Relaxed surfaces of AcAlO3 (Pm-3m)

Miller indices refer to the conventional cell with roughly a = 3.8 Å. A slab's termination, or an adsorbate's site, needn't be the most stable one. Unless it was free, the lattice is the bulk crystal's, which may come from another functional.

A (211) slab (7 Ac, 7 Al and 21 O atoms), relaxed in r2SCAN:
35
Lattice="5.4625 0 0 0 6.6902 0 0 0 26.8383" pbc="T T F"
O 5.384 6.664 7.694
Ac 5.391 2.11 8.606
O 2.644 2.036 8.823
Al 5.385 5.505 8.935
O 1.273 4.475 9.425
O 4.035 4.473 9.423
Al 2.654 3.333 10.14
Ac 2.654 0.028 10.279
O 5.386 0.019 10.31
O 1.26 2.242 11.065
O 4.046 2.241 11.06
Al 5.384 1.136 11.847
O 2.654 4.464 11.814
Ac 5.385 4.403 11.878
O 1.295 0.009 12.629
O 4.012 0.009 12.628
Ac 2.653 2.23 13.419
O 5.382 2.23 13.419
Al 2.654 5.575 13.419
O 1.295 4.451 14.209
O 4.012 4.451 14.21
Ac 5.385 0.057 14.961
Al 5.384 3.324 14.991
O 2.654 6.686 15.024
O 1.26 2.218 15.773
O 4.046 2.22 15.779
O 5.386 4.441 16.529
Ac 2.654 4.432 16.559
Al 2.654 1.127 16.698
O 1.273 6.675 17.413
O 4.035 6.677 17.415
Al 5.385 5.646 17.904
O 2.644 2.424 18.016
Ac 5.391 2.35 18.233
O 5.384 4.486 19.144

A (211) slab (7 Ac, 7 Al and 21 O atoms), relaxed in r2SCAN with the first 15 atoms held:
35
Lattice="5.4625 0 0 0 6.6902 0 0 0 26.0498" pbc="T T F"
O 1.366 2.23 11.054
O 4.097 2.23 11.054
Al 0 1.115 11.842
Ac 0 4.46 11.842
O 2.731 4.46 11.842
O 1.366 0 12.631
O 4.097 0 12.631
O 0 2.23 13.419
Ac 2.731 2.23 13.419
Al 2.731 5.575 13.419
O 1.366 4.46 14.208
O 4.097 4.46 14.208
Ac 0 0 14.996
O 2.731 0 14.996
Al 0 3.345 14.996
O 0.768 6.642 7.682
O 4.695 6.642 7.682
Ac 0 2.186 8.663
O 2.731 2.092 8.816
Al 0 5.527 8.918
O 1.322 4.458 9.446
O 4.14 4.458 9.446
Ac 2.731 0.062 10.219
Al 2.731 3.34 10.164
O 0 0.045 10.27
O 1.335 2.233 15.781
O 4.127 2.233 15.781
O 0 4.398 16.624
Ac 2.731 4.457 16.59
Al 2.731 1.134 16.66
O 1.324 0.026 17.343
O 4.139 0.026 17.343
O 2.731 2.42 18.009
Ac 0 2.211 18.097
Al 0 5.644 18.086

A (110) slab (12 Ac, 12 Al and 36 O atoms), relaxed in r2SCAN:
60
Lattice="5.4625 0 0 0 7.7252 0 0 0 32.1876" pbc="T T F"
O 1.138 1.931 8.197
O 4.325 5.794 8.197
Ac 0 0 9.143
Ac 0 3.863 9.143
O 2.731 0 9.284
O 2.731 3.863 9.284
Al 2.505 1.931 9.37
Al 2.957 5.794 9.37
O 4.166 1.931 10.381
O 1.296 5.794 10.381
O 1.448 1.931 10.837
O 4.014 5.794 10.837
O 0 0 11.972
Ac 2.731 0 11.998
Al 0.008 1.931 11.99
O 0 3.863 11.972
Ac 2.731 3.863 11.998
Al 5.454 5.794 11.99
O 4.026 1.931 13.25
O 1.436 5.794 13.25
O 1.287 1.931 13.468
O 4.175 5.794 13.468
Ac 0 0 14.725
O 2.731 0 14.732
Al 2.719 1.931 14.732
Ac 0 3.863 14.725
O 2.731 3.863 14.732
Al 2.743 5.794 14.732
O 4.155 1.931 16.008
O 1.307 5.794 16.008
O 1.424 1.931 16.179
O 4.039 5.794 16.179
O 0 0 17.456
Ac 2.731 0 17.463
Al 5.451 1.931 17.456
O 0 3.863 17.456
Ac 2.731 3.863 17.463
Al 0.012 5.794 17.456
O 4.019 1.931 18.72
O 1.444 5.794 18.72
O 1.295 1.931 18.938
O 4.167 5.794 18.938
Ac 0 0 20.19
O 2.731 0 20.215
Al 2.74 1.931 20.197
Ac 0 3.863 20.19
O 2.731 3.863 20.215
Al 2.723 5.794 20.197
O 4.18 1.931 21.351
O 1.283 5.794 21.351
O 1.435 1.931 21.806
O 4.028 5.794 21.806
Al 5.237 1.931 22.818
Al 0.226 5.794 22.818
O 0 0 22.904
O 0 3.863 22.904
Ac 2.731 0 23.045
Ac 2.731 3.863 23.045
O 3.869 1.931 23.99
O 1.594 5.794 23.99

A (210) slab (12 Ac, 12 Al and 36 O atoms), relaxed in r2SCAN:
60
Lattice="7.7252 0 0 0 8.637 0 0 0 26.1644" pbc="T T F"
O 6.993 2.336 7.892
Ac 7.656 0.011 8.062
O 1.837 4.184 8.143
O 3.989 2.702 8.816
O 5.97 6.831 8.787
O 1.808 7.007 8.775
Al 5.683 2.398 8.985
Al 2.243 2.716 8.959
Ac 3.767 5.523 9.258
O 1.697 1.066 9.386
Ac 0.103 5.184 9.515
O 5.884 0.822 9.777
O 5.984 3.52 10.358
Al 1.954 7.778 10.443
Al 5.792 7.726 10.491
O 0.036 7.818 10.537
O 3.862 7.783 10.52
O 1.926 3.342 10.629
O 1.981 6.013 11.259
Ac 3.895 1.652 11.441
O 5.796 6.061 11.392
Ac 0.057 1.703 11.471
Al 5.82 4.34 12.102
O 1.969 0.043 12.152
O 0.027 4.348 12.212
O 3.914 4.288 12.184
Al 1.987 4.351 12.181
O 5.821 8.596 12.292
O 5.823 2.587 12.967
Ac 0.023 6.92 13.087
Ac 3.886 6.899 13.077
O 1.961 2.595 13.198
O 1.958 5.223 13.872
O 3.889 0.834 13.953
Al 5.849 0.831 13.983
O 0.052 0.894 13.98
O 5.832 5.139 14.013
Al 1.957 0.842 14.063
Ac 0.032 3.53 14.723
Ac 3.919 3.479 14.693
O 1.934 7.758 14.772
O 5.844 7.806 14.906
O 5.788 1.84 15.536
O -0.001 6.036 15.644
O 3.899 6.001 15.627
Al 5.816 6.041 15.722
Al 1.93 6.093 15.674
O 2.121 1.662 15.806
O 2.022 4.36 16.387
Ac 3.966 8.635 16.649
O 5.56 4.116 16.779
Ac 7.63 8.296 16.906
Al 6.105 2.466 17.205
Al 1.82 2.784 17.18
O 0.126 2.48 17.348
O 5.67 6.812 17.39
O 2.108 6.988 17.377
O 5.699 0.998 18.021
Ac 3.793 5.171 18.102
O 3.131 2.846 18.273

A (310) slab (18 Ac, 18 Al and 54 O atoms), relaxed in r2SCAN:
90
Lattice="7.7252 0 0 0 12.2146 0 0 0 26.7931" pbc="T T F"
O 1.931 10.01 8.025
O 1.931 4.151 8.111
O 4.062 2.536 8.483
O 7.526 2.536 8.483
Al 1.931 2.452 8.6
Ac 0.114 8.609 8.685
Ac 3.749 8.609 8.685
Al 5.794 2.179 8.76
O 1.931 0.699 9.094
O 5.794 6.667 9.054
O 1.931 6.922 9.096
O 5.794 0.528 9.312
Al 1.931 11.108 9.504
Ac 0.08 4.857 9.588
Ac 3.783 4.857 9.588
O 3.903 10.899 9.742
O 7.685 10.899 9.742
Al 5.794 11.067 9.938
O 5.794 9.186 10.149
O 5.794 3.138 10.328
O 1.931 2.983 10.397
O 1.931 9.151 10.48
Ac 0.05 1.189 10.926
Ac 3.813 1.189 10.926
Al 5.794 7.252 10.902
O 3.877 7.363 10.935
O 7.711 7.363 10.935
Al 1.931 7.326 10.984
O 1.931 5.49 11.481
O 1.931 11.649 11.529
O 5.794 5.517 11.568
O 5.794 11.546 11.663
O 0.007 3.688 12.145
O 3.855 3.688 12.145
Al 5.794 3.712 12.121
Al 1.931 3.656 12.173
Ac 0.038 9.772 12.228
Ac 3.824 9.772 12.228
O 1.931 1.842 12.783
O 5.794 1.845 12.784
O 1.931 7.882 12.821
O 5.794 7.956 12.762
O 0 0 13.397
Al 1.931 0.015 13.374
O 3.863 0 13.397
Ac 0 6.107 13.397
Ac 3.863 6.107 13.397
Al 5.794 12.2 13.419
O 1.931 4.258 14.031
O 5.794 4.332 13.972
O 1.931 10.37 14.009
O 5.794 10.373 14.01
Ac 3.901 2.443 14.565
Ac 7.687 2.443 14.565
O 3.87 8.526 14.649
O 7.718 8.526 14.649
Al 5.794 8.558 14.62
Al 1.931 8.502 14.672
O 1.931 0.669 15.13
O 1.931 6.697 15.225
O 5.794 0.565 15.264
O 5.794 6.725 15.312
Al 5.794 4.888 15.809
O 0.015 4.851 15.858
O 3.848 4.851 15.858
Al 1.931 4.963 15.891
Ac 3.912 11.026 15.867
Ac 7.675 11.026 15.867
O 5.794 3.064 16.313
O 5.794 9.231 16.396
O 1.931 9.077 16.465
O 1.931 3.029 16.644
Al 1.931 1.148 16.855
O 0.04 1.316 17.051
O 3.823 1.316 17.051
Ac 3.942 7.357 17.205
Ac 7.646 7.357 17.205
Al 5.794 1.106 17.289
O 1.931 11.687 17.481
O 5.794 5.293 17.697
O 1.931 5.547 17.739
O 5.794 11.516 17.699
Al 1.931 10.036 18.033
Ac 3.976 3.605 18.109
Ac 7.611 3.605 18.109
Al 5.794 9.763 18.193
O 0.199 9.678 18.31
O 3.663 9.678 18.31
O 5.794 8.063 18.682
O 5.794 2.205 18.768
